Relaxed structures from a DFT study of interstitial F at the threading mixed (a+c) dislocation in GaN (P63mc)

They can include metastable forms and reference structures, such as a clean host or a free molecule. Learned potentials proposed many of the starting structures, and made any amorphous part.

The defect in the dipole's cell (FGa336N336, charge +3), relaxed in r2SCAN:
673
Lattice="19.2073 -19.3712 2.4399 18.9034 19.3712 -3.2153 0 0 10.3674" pbc="T T T"
N 21.719 9.226 -1.785
N 16.995 11.966 -1.833
N 20.191 11.984 -1.751
N 23.349 12.009 -1.804
N 15.551 14.794 -1.757
N 18.762 14.759 -1.641
N 21.939 14.77 -1.636
Ga 28.034 7.49 -1.547
Ga 13.719 10.087 -1.496
Ga 15.31 7.253 -1.358
Ga 26.451 10.191 -1.397
N 20.628 17.541 -1.428
N 17.447 17.558 -1.435
Ga 15.4 12.9 -1.257
Ga 26.604 4.764 -1.168
Ga 24.905 7.456 -1.228
Ga 16.921 10.089 -1.248
Ga 23.304 10.177 -1.193
Ga 24.947 12.935 -1.199
Ga 18.553 7.341 -1.136
Ga 21.751 7.406 -1.097
Ga 20.128 10.135 -1.145
Ga 18.607 12.89 -1.107
Ga 21.792 12.917 -1.089
Ga 23.481 4.69 -0.962
Ga 17.203 15.681 -0.976
Ga 20.321 4.622 -0.923
Ga 20.386 15.676 -0.93
Ga 28.601 2.142 -0.841
Ga 35.33 0.958 -0.653
Ga 32.172 1.25 -0.68
Ga 25.392 2.013 -0.731
Ga 19.085 18.449 -0.711
Ga 19.125 1.829 -0.632
Ga 22.268 1.895 -0.65
Ga 27.093 -0.564 -0.369
N 32.601 4.834 -0.448
Ga 24.148 -0.845 -0.346
N 7.078 4.641 -0.267
Ga 34.169 3.786 -0.157
Ga 12.85 0.534 -0.129
N 10.358 4.567 -0.093
Ga 9.881 0.842 0.033
Ga 6.73 0.916 0.041
N 8.865 7.388 -0.031
Ga 26.256 -3.591 0.064
Ga 3.564 0.924 0.05
N 29.518 4.864 0.204
N 10.535 10.186 0.166
Ga 16.802 -3.795 0.305
Ga 5.44 3.696 0.269
Ga 8.653 3.658 0.344
N 12.125 7.299 0.257
Ga 28.083 -6.39 0.441
N 31.536 -4.538 0.413
N 13.737 4.384 0.427
N 27.965 7.511 0.393
Ga 7.207 6.46 0.475
N 13.75 10.112 0.475
N 26.402 10.209 0.546
Ga 11.931 3.559 0.572
Ga 31.193 4.278 0.607
N 15.34 7.252 0.614
N 12.213 -4.756 0.708
Ga 29.863 -3.655 0.715
Ga 10.429 6.392 0.671
N 24.883 7.442 0.716
N 16.93 10.103 0.717
N 15.399 12.936 0.713
N 24.897 12.965 0.749
Ga 15.409 -6.577 0.816
N 26.578 4.723 0.773
Ga 29.591 6.68 0.839
N 18.568 7.325 0.826
N 20.12 10.139 0.811
N 23.278 10.184 0.756
Ga 31.378 -6.456 0.88
N 30.318 -1.53 0.931
N 17.126 4.493 0.926
N 21.754 7.387 0.855
Ga 12.094 9.162 0.922
N 18.588 12.914 0.852
N 21.757 12.939 0.863
N 33.47 -1.72 0.984
N 20.354 4.586 1.036
N 23.506 4.646 0.987
Ga 13.682 6.262 1.046
Ga 28.016 9.318 1.03
N 17.174 15.719 0.986
N 20.341 15.711 1.025
N 28.704 2.047 1.115
N 7.557 -7.366 1.213
N 9.232 -4.65 1.249
Ga 13.856 -4.048 1.169
N 25.488 1.913 1.223
Ga 15.31 9.124 1.226
Ga 13.774 11.939 1.165
N 19.032 18.492 1.243
Ga 12.286 -6.566 1.312
Ga 33.208 -3.611 1.302
N 35.322 0.994 1.303
N 32.093 1.179 1.27
N 16.008 1.636 1.345
N 19.164 1.783 1.326
N 22.324 1.85 1.306
Ga 28.177 3.896 1.346
Ga 26.492 6.576 1.278
Ga 24.879 9.277 1.319
Ga 16.963 6.38 1.413
Ga 18.529 9.188 1.416
Ga 21.723 9.238 1.447
Ga 16.976 11.953 1.388
Ga 23.35 12.009 1.431
Ga 10.698 -9.213 1.469
N 6.168 -4.592 1.484
N 27.343 -0.78 1.52
Ga 20.19 6.455 1.542
Ga 23.362 6.508 1.498
Ga 20.179 11.977 1.477
Ga 15.557 14.765 1.471
N 11.203 -1.975 1.553
N 24.219 -0.895 1.605
Ga 15.582 3.508 1.574
Ga 25.112 3.783 1.648
Ga 18.747 14.739 1.584
Ga 21.923 14.756 1.595
N 8.058 -1.836 1.676
N 14.763 -1.367 1.693
N 17.902 -1.054 1.713
N 21.074 -0.953 1.652
Ga 35.124 -0.889 1.733
Ga 31.966 -0.751 1.749
Ga 18.798 3.653 1.736
Ga 9.171 -6.485 1.759
Ga 10.837 -3.812 1.835
N 4.895 -1.82 1.756
N 12.832 0.572 1.8
Ga 21.979 3.718 1.751
N 34.102 3.803 1.773
Ga 17.43 17.531 1.789
Ga 20.606 17.518 1.799
Ga 27.158 1.146 1.944
N 19.883 -3.742 2.015
N 23.032 -3.694 1.95
N 26.201 -3.645 2.006
N 3.585 0.95 2.005
N 6.753 0.949 1.995
N 9.896 0.89 1.984
Ga 23.947 0.988 2.02
N 23.065 -14.722 2.126
Ga 7.774 -3.695 2.122
Ga 17.66 0.833 2.095
Ga 20.79 0.923 2.066
Ga 33.807 1.935 2.069
Ga 30.481 1.966 2.059
N 19.893 -14.72 2.179
N 21.638 -6.478 2.196
N 24.834 -6.442 2.209
N 16.781 -3.878 2.242
Ga 4.644 -3.679 2.25
Ga 28.897 -1.695 2.248
Ga 14.653 0.576 2.243
N 5.464 3.726 2.227
N 21.632 -11.975 2.269
N 24.829 -11.969 2.268
N 23.279 -9.216 2.276
Ga 25.809 -1.762 2.344
N 8.684 3.703 2.306
N 16.777 -14.658 2.357
N 18.477 -11.966 2.413
N 20.102 -9.242 2.354
N 26.491 -9.21 2.36
N 18.488 -6.532 2.363
N 28.058 -6.456 2.391
Ga 19.541 -1.878 2.432
Ga 22.684 -1.824 2.377
Ga 12.878 -1.398 2.398
Ga 9.707 -0.997 2.38
Ga 6.522 -0.922 2.449
N 31.045 3.823 2.409
N 7.231 6.491 2.435
Ga 19.603 -18.452 2.518
Ga 16.387 -2.034 2.522
Ga 3.35 -0.916 2.489
N 11.964 3.598 2.531
N 16.95 -9.245 2.598
N 29.384 -3.635 2.551
N 10.463 6.426 2.637
Ga 21.472 -15.682 2.72
N 15.352 -11.913 2.711
Ga 21.484 -4.616 2.693
Ga 24.627 -4.573 2.698
Ga 11.563 1.696 2.719
Ga 2.039 1.849 2.729
Ga 8.383 1.819 2.73
Ga 5.209 1.855 2.714
Ga 18.335 -15.678 2.818
N 15.352 -6.553 2.754
N 31.405 -6.423 2.837
Ga 27.742 -4.608 2.813
Ga 32.699 4.685 2.826
N 29.544 6.58 2.774
Ga 20.064 -12.917 2.931
Ga 23.221 -12.909 2.859
Ga 21.7 -10.151 2.941
Ga 24.87 -10.137 2.936
Ga 20.095 -7.407 2.949
Ga 23.24 -7.369 2.862
Ga 18.392 -4.678 2.85
N 12.118 9.187 2.892
N 13.797 -9.226 2.983
Ga 26.428 -7.367 2.957
N 13.737 -3.772 2.989
Ga 7.096 4.611 2.955
N 13.736 6.287 3.023
N 27.973 9.275 2.969
Ga 16.944 -12.88 3.149
Ga 18.558 -10.158 3.104
Ga 28.085 -10.138 3.084
Ga 10.358 4.521 3.12
N 13.719 12.057 3.125
N 12.21 -11.872 3.162
Ga 16.978 -7.429 3.22
Ga 29.686 -7.324 3.248
N 26.445 6.522 3.22
Ga 8.848 7.365 3.186
N 15.319 9.157 3.194
N 12.223 -6.514 3.252
Ga 15.324 -4.714 3.316
N 33.205 -3.579 3.264
N 28.091 3.788 3.288
N 24.854 9.256 3.264
Ga 15.427 -10.118 3.419
N 10.641 -9.187 3.41
N 16.983 6.372 3.376
N 23.334 6.473 3.446
N 18.534 9.192 3.375
N 21.715 9.227 3.399
Ga 10.489 10.163 3.375
N 16.966 11.987 3.352
N 20.181 11.989 3.433
N 23.345 12.01 3.38
N 15.48 14.835 3.436
Ga 13.857 -12.742 3.55
N 15.535 3.515 3.518
Ga 29.666 4.821 3.476
N 20.181 6.432 3.498
Ga 12.081 7.273 3.466
N 18.741 14.766 3.544
N 21.931 14.771 3.548
Ga 13.848 -7.427 3.648
Ga 31.712 -4.695 3.598
N 25.053 3.728 3.589
Ga 28.031 7.495 3.641
N 9.11 -6.448 3.701
N 35.079 -0.838 3.689
N 32.017 -0.617 3.685
N 18.763 3.622 3.693
N 21.938 3.672 3.703
Ga 13.756 4.399 3.656
Ga 13.691 10.124 3.689
N 17.44 17.568 3.748
Ga 12.273 -10.073 3.835
N 10.741 -3.73 3.769
Ga 15.302 7.266 3.825
Ga 26.45 10.193 3.788
N 20.626 17.541 3.755
N 27.049 1.079 3.873
N 30.299 1.462 3.881
Ga 16.908 10.103 3.935
Ga 15.361 12.928 3.927
Ga 12.358 -4.712 3.955
N 17.616 0.789 4.044
N 20.742 0.87 4.018
N 23.888 0.926 3.974
N 33.835 2.069 4.015
Ga 26.599 4.766 4.014
Ga 18.549 7.347 4.047
Ga 24.903 7.458 3.956
Ga 20.123 10.138 4.039
Ga 23.301 10.178 3.991
Ga 24.945 12.935 3.986
Ga 10.716 -7.392 4.103
N 7.705 -3.646 4.068
Ga 17.076 4.547 4.139
Ga 21.75 7.407 4.086
Ga 18.593 12.895 4.077
Ga 21.786 12.918 4.095
N 4.586 -3.639 4.2
Ga 33.435 -1.746 4.198
N 28.874 -1.567 4.198
N 14.615 0.546 4.175
Ga 23.483 4.686 4.219
Ga 17.185 15.697 4.213
N 22.644 -1.879 4.33
N 25.774 -1.821 4.289
N 12.826 -1.327 4.334
N 9.647 -0.944 4.339
Ga 20.32 4.624 4.261
Ga 20.379 15.678 4.255
N 19.497 -1.936 4.386
N 3.292 -0.875 4.443
N 6.461 -0.875 4.404
Ga 25.401 1.99 4.448
Ga 28.571 2.163 4.35
N 19.613 -18.424 4.473
Ga 7.58 -7.36 4.456
Ga 9.26 -4.675 4.494
N 16.389 -2.114 4.472
Ga 30.289 -0.38 4.509
Ga 35.341 0.961 4.529
Ga 32.231 1.246 4.533
Ga 22.27 1.893 4.533
Ga 19.086 18.454 4.473
N 21.453 -4.656 4.647
Ga 29.467 -3.489 4.612
Ga 15.98 1.711 4.568
Ga 19.125 1.831 4.551
N 21.484 -15.658 4.673
Ga 6.161 -4.606 4.721
N 24.651 -4.593 4.663
Ga 27.2 -0.662 4.705
N 11.501 1.783 4.677
N 1.989 1.891 4.682
N 5.163 1.897 4.668
N 8.343 1.87 4.686
N 18.325 -15.654 4.767
N 23.232 -12.886 4.813
N 23.236 -7.374 4.817
N 18.323 -4.738 4.796
N 27.857 -4.535 4.807
Ga 11.149 -2.066 4.788
Ga 24.162 -0.852 4.844
N 32.56 4.776 4.752
N 20.052 -12.903 4.88
N 21.691 -10.145 4.892
N 24.889 -10.114 4.895
N 20.057 -7.427 4.896
N 26.465 -7.328 4.922
Ga 8.027 -1.872 4.903
Ga 14.732 -1.285 4.931
Ga 17.872 -0.991 4.936
Ga 21.031 -0.911 4.881
N 7.078 4.644 4.917
N 18.52 -10.166 5.049
N 28.111 -10.116 5.049
Ga 4.869 -1.843 4.985
Ga 34.165 3.775 5.033
N 16.897 -12.882 5.091
Ga 12.849 0.535 5.054
N 10.357 4.568 5.091
Ga 18.079 -17.516 5.226
N 16.91 -7.467 5.163
N 29.702 -7.293 5.215
Ga 23 -3.662 5.183
Ga 26.201 -3.601 5.243
Ga 9.881 0.843 5.216
Ga 3.566 0.925 5.234
Ga 6.73 0.917 5.225
N 8.865 7.393 5.154
N 15.21 -4.806 5.253
Ga 19.861 -3.704 5.25
N 10.538 10.188 5.348
Ga 19.944 -14.757 5.414
Ga 23.101 -14.749 5.355
N 15.361 -10.159 5.36
Ga 21.628 -6.458 5.428
Ga 24.806 -6.424 5.43
N 31.194 -4.382 5.394
N 29.55 4.841 5.407
N 12.125 7.3 5.439
N 13.758 -12.854 5.489
Ga 21.659 -11.989 5.503
Ga 24.837 -11.979 5.496
Ga 23.279 -9.212 5.506
Ga 16.798 -3.794 5.49
Ga 5.44 3.697 5.453
Ga 8.652 3.66 5.527
Ga 16.838 -14.732 5.59
Ga 20.122 -9.239 5.591
Ga 26.478 -9.196 5.584
N 13.775 -7.467 5.587
Ga 18.502 -6.507 5.605
Ga 28.027 -6.36 5.625
N 13.735 4.385 5.609
N 27.976 7.503 5.578
Ga 18.52 -11.993 5.652
Ga 7.208 6.464 5.659
N 13.748 10.12 5.654
N 26.406 10.206 5.731
N 12.211 -10.118 5.773
Ga 16.99 -9.262 5.842
Ga 11.93 3.559 5.755
Ga 31.182 4.122 5.847
N 15.338 7.254 5.795
N 12.212 -4.756 5.892
Ga 10.429 6.394 5.854
N 24.881 7.446 5.9
N 16.929 10.105 5.899
N 23.277 10.185 5.94
N 15.404 12.938 5.891
N 24.899 12.963 5.933
Ga 15.405 -11.968 5.961
N 10.651 -7.417 6.042
Ga 15.407 -6.577 6
Ga 31.26 -6.333 6.029
N 26.572 4.736 5.955
Ga 29.606 6.66 6.024
N 18.567 7.326 6.009
N 21.751 7.391 6.038
N 20.119 10.14 5.994
N 18.588 12.915 6.035
N 21.757 12.94 6.047
N 17.124 4.493 6.109
Ga 12.099 9.162 6.104
Ga 13.853 -9.252 6.228
N 33.444 -1.657 6.159
N 20.35 4.587 6.219
N 23.496 4.654 6.168
Ga 13.682 6.262 6.229
Ga 28.02 9.312 6.212
N 17.165 15.722 6.168
N 20.338 15.711 6.208
N 28.621 2.087 6.283
Ga 13.771 11.956 6.324
Ga 12.281 -11.903 6.404
N 7.555 -7.365 6.397
N 9.23 -4.65 6.433
Ga 13.854 -4.047 6.355
N 30.292 -0.286 6.412
N 25.446 1.94 6.403
Ga 15.31 9.127 6.406
N 19.035 18.493 6.426
Ga 12.285 -6.566 6.496
Ga 33.16 -3.517 6.534
N 35.357 1.025 6.491
N 32.27 1.371 6.458
N 16.007 1.636 6.528
N 19.16 1.782 6.509
N 22.313 1.851 6.489
Ga 28.169 3.912 6.54
Ga 26.492 6.583 6.461
Ga 24.879 9.28 6.502
N 27.213 -0.7 6.649
Ga 16.963 6.381 6.596
Ga 18.529 9.188 6.599
Ga 21.722 9.24 6.631
Ga 16.976 11.953 6.569
Ga 23.35 12.01 6.615
Ga 15.54 14.759 6.645
Ga 10.699 -9.213 6.654
N 6.165 -4.591 6.668
N 11.202 -1.975 6.737
Ga 20.189 6.456 6.725
Ga 23.359 6.513 6.68
Ga 20.179 11.978 6.66
N 21.073 -0.955 6.837
N 24.217 -0.897 6.8
Ga 15.583 3.507 6.759
Ga 25.101 3.8 6.827
Ga 18.743 14.74 6.766
Ga 21.921 14.756 6.778
Ga 9.17 -6.485 6.943
N 4.894 -1.82 6.94
N 8.058 -1.837 6.86
N 14.763 -1.368 6.877
Ga 28.916 -1.401 6.869
N 17.902 -1.056 6.897
Ga 35.138 -0.853 6.918
Ga 18.796 3.653 6.919
Ga 21.975 3.72 6.933
Ga 10.835 -3.813 7.019
Ga 32.072 -0.564 6.969
N 12.832 0.571 6.984
N 34.14 3.869 6.967
Ga 17.437 17.531 6.974
Ga 20.608 17.518 6.983
N 23.07 -3.695 7.142
Ga 27.096 1.182 7.105
Ga 30.387 1.623 7.136
N 18.034 -17.465 7.178
N 19.895 -3.745 7.202
N 26.339 -3.622 7.23
N 3.59 0.95 7.189
N 6.754 0.949 7.179
N 9.897 0.89 7.168
Ga 20.785 0.922 7.249
Ga 23.933 0.988 7.2
N 23.065 -14.719 7.31
Ga 7.772 -3.695 7.306
Ga 17.658 0.832 7.279
Ga 33.874 2.017 7.284
N 19.891 -14.72 7.363
N 21.644 -6.478 7.379
N 24.85 -6.432 7.389
N 16.786 -3.88 7.427
Ga 4.64 -3.679 7.434
N 30.133 -2.83 7.436
Ga 14.652 0.575 7.427
N 5.467 3.727 7.41
N 16.766 -14.667 7.533
N 21.632 -11.973 7.453
N 24.832 -11.96 7.454
N 20.102 -9.242 7.538
N 23.284 -9.209 7.461
N 26.504 -9.187 7.547
N 18.489 -6.535 7.547
Ga 25.834 -1.746 7.532
N 8.684 3.703 7.49
N 18.472 -11.97 7.596
N 28.099 -6.383 7.608
Ga 19.543 -1.88 7.615
Ga 22.688 -1.825 7.557
Ga 12.877 -1.397 7.582
Ga 9.706 -0.997 7.564
Ga 6.522 -0.922 7.632
N 7.234 6.493 7.618
Ga 19.608 -18.452 7.701
Ga 16.388 -2.036 7.707
Ga 3.349 -0.916 7.672
N 11.965 3.596 7.715
N 31.041 3.744 7.667
N 16.945 -9.253 7.783
N 10.464 6.424 7.82
Ga 21.472 -15.681 7.903
N 15.336 -11.933 7.9
N 15.352 -6.556 7.938
Ga 21.507 -4.616 7.877
Ga 24.7 -4.562 7.877
Ga 11.563 1.695 7.903
Ga 8.384 1.818 7.914
Ga 2.047 1.852 7.913
Ga 5.212 1.855 7.897
Ga 18.333 -15.677 8
Ga 23.223 -12.905 8.043
Ga 23.252 -7.358 8.045
N 31.416 -6.386 8.006
Ga 18.399 -4.68 8.034
N 29.839 -3.856 8.031
Ga 32.675 4.691 7.994
N 29.544 6.572 7.958
Ga 20.063 -12.915 8.114
Ga 21.704 -10.147 8.124
Ga 24.879 -10.124 8.119
Ga 20.099 -7.406 8.131
Ga 26.453 -7.334 8.133
Ga 7.098 4.612 8.139
N 12.131 9.174 8.077
N 13.796 -9.229 8.166
Ga 27.934 -4.554 8.181
N 13.739 -3.774 8.174
N 13.739 6.279 8.207
N 27.974 9.273 8.152
Ga 16.939 -12.886 8.331
N 12.209 -11.876 8.341
Ga 18.558 -10.16 8.286
Ga 28.09 -10.132 8.268
Ga 10.359 4.519 8.303
N 13.791 11.984 8.298
Ga 16.978 -7.434 8.403
Ga 29.728 -7.327 8.424
N 12.224 -6.516 8.435
N 26.447 6.52 8.404
Ga 8.851 7.365 8.37
N 15.339 9.131 8.375
N 24.856 9.255 8.447
Ga 15.327 -4.717 8.499
N 33.165 -3.582 8.477
N 28.085 3.772 8.485
Ga 15.42 -10.132 8.603
N 10.644 -9.189 8.594
Ga 29.674 4.794 8.63
N 16.99 6.364 8.56
N 23.334 6.475 8.629
N 18.544 9.183 8.558
Ga 10.504 10.15 8.563
Ga 13.833 -12.784 8.732
N 15.537 3.512 8.703
N 20.185 6.429 8.681
Ga 12.085 7.264 8.65
Ga 13.849 -7.43 8.832
Ga 31.59 -4.641 8.845
N 25.05 3.739 8.772
Ga 13.757 4.394 8.84
N 9.111 -6.449 8.885
N 35.093 -0.832 8.869
N 32.091 -0.597 8.891
N 18.766 3.619 8.877
N 21.939 3.672 8.887
Ga 12.274 -10.08 9.02
N 10.742 -3.732 8.953
F 28.69 -1.34 9.005
Ga 12.359 -4.714 9.138
N 27.04 1.101 9.072
N 30.249 1.297 9.074
N 17.617 0.788 9.228
N 20.743 0.869 9.202
N 23.889 0.932 9.158
N 33.809 2.081 9.244
Ga 10.717 -7.394 9.287
N 7.706 -3.647 9.251
Ga 17.08 4.542 9.324
N 4.586 -3.64 9.384
Ga 33.467 -1.763 9.395
N 14.616 0.545 9.359
N 22.648 -1.883 9.511
N 25.807 -1.804 9.489
N 12.826 -1.328 9.517
N 9.648 -0.945 9.523
Ga 7.582 -7.362 9.639
N 19.5 -1.937 9.569
N 3.293 -0.875 9.626
N 6.462 -0.875 9.587
N 19.627 -18.42 9.656
Ga 9.26 -4.676 9.678
N 16.391 -2.114 9.656
Ga 30.355 -0.567 9.671
N 21.47 -4.654 9.829
N 24.704 -4.584 9.834
Ga 15.981 1.709 9.752
N 21.491 -15.655 9.856
N 18.337 -15.641 9.95
Ga 6.162 -4.606 9.905
N 11.501 1.782 9.86
N 1.986 1.89 9.867
N 5.163 1.896 9.852
N 8.343 1.869 9.87
N 23.237 -12.882 9.997
N 23.253 -7.364 10.002
N 18.33 -4.737 9.978
Ga 11.149 -2.066 9.971
N 20.058 -12.896 10.064
N 21.698 -10.139 10.075
N 24.899 -10.105 10.077
N 20.065 -7.421 10.079
N 26.496 -7.304 10.097
Ga 8.028 -1.873 10.087
Ga 14.733 -1.286 10.115
Ga 17.874 -0.993 10.12
Ga 21.032 -0.912 10.064
N 18.527 -10.156 10.231
N 28.12 -10.113 10.233
N 28.093 -4.414 10.153
Ga 4.87 -1.843 10.169
N 16.91 -12.858 10.273
N 16.914 -7.464 10.345
Ga 18.102 -17.504 10.411
N 29.766 -7.303 10.396
N 15.213 -4.806 10.436
Ga 19.87 -3.705 10.432
Ga 23.023 -3.665 10.361
Ga 23.105 -14.747 10.539
N 15.363 -10.154 10.543
Ga 19.954 -14.751 10.597
Ga 21.637 -6.455 10.612
Ga 24.826 -6.415 10.616
N 13.756 -12.842 10.669
Ga 21.664 -11.984 10.686
Ga 24.842 -11.974 10.678
Ga 23.287 -9.206 10.689
Ga 16.863 -14.699 10.781
Ga 18.53 -11.98 10.836
Ga 20.128 -9.233 10.774
Ga 26.489 -9.19 10.766
N 13.776 -7.467 10.771
Ga 18.507 -6.505 10.788
N 12.21 -10.119 10.959
Ga 16.993 -9.259 11.023
Ga 15.404 -11.963 11.137
N 10.652 -7.417 11.225
Ga 13.853 -9.252 11.41
Ga 12.278 -11.906 11.586
N 18.026 -17.463 12.365
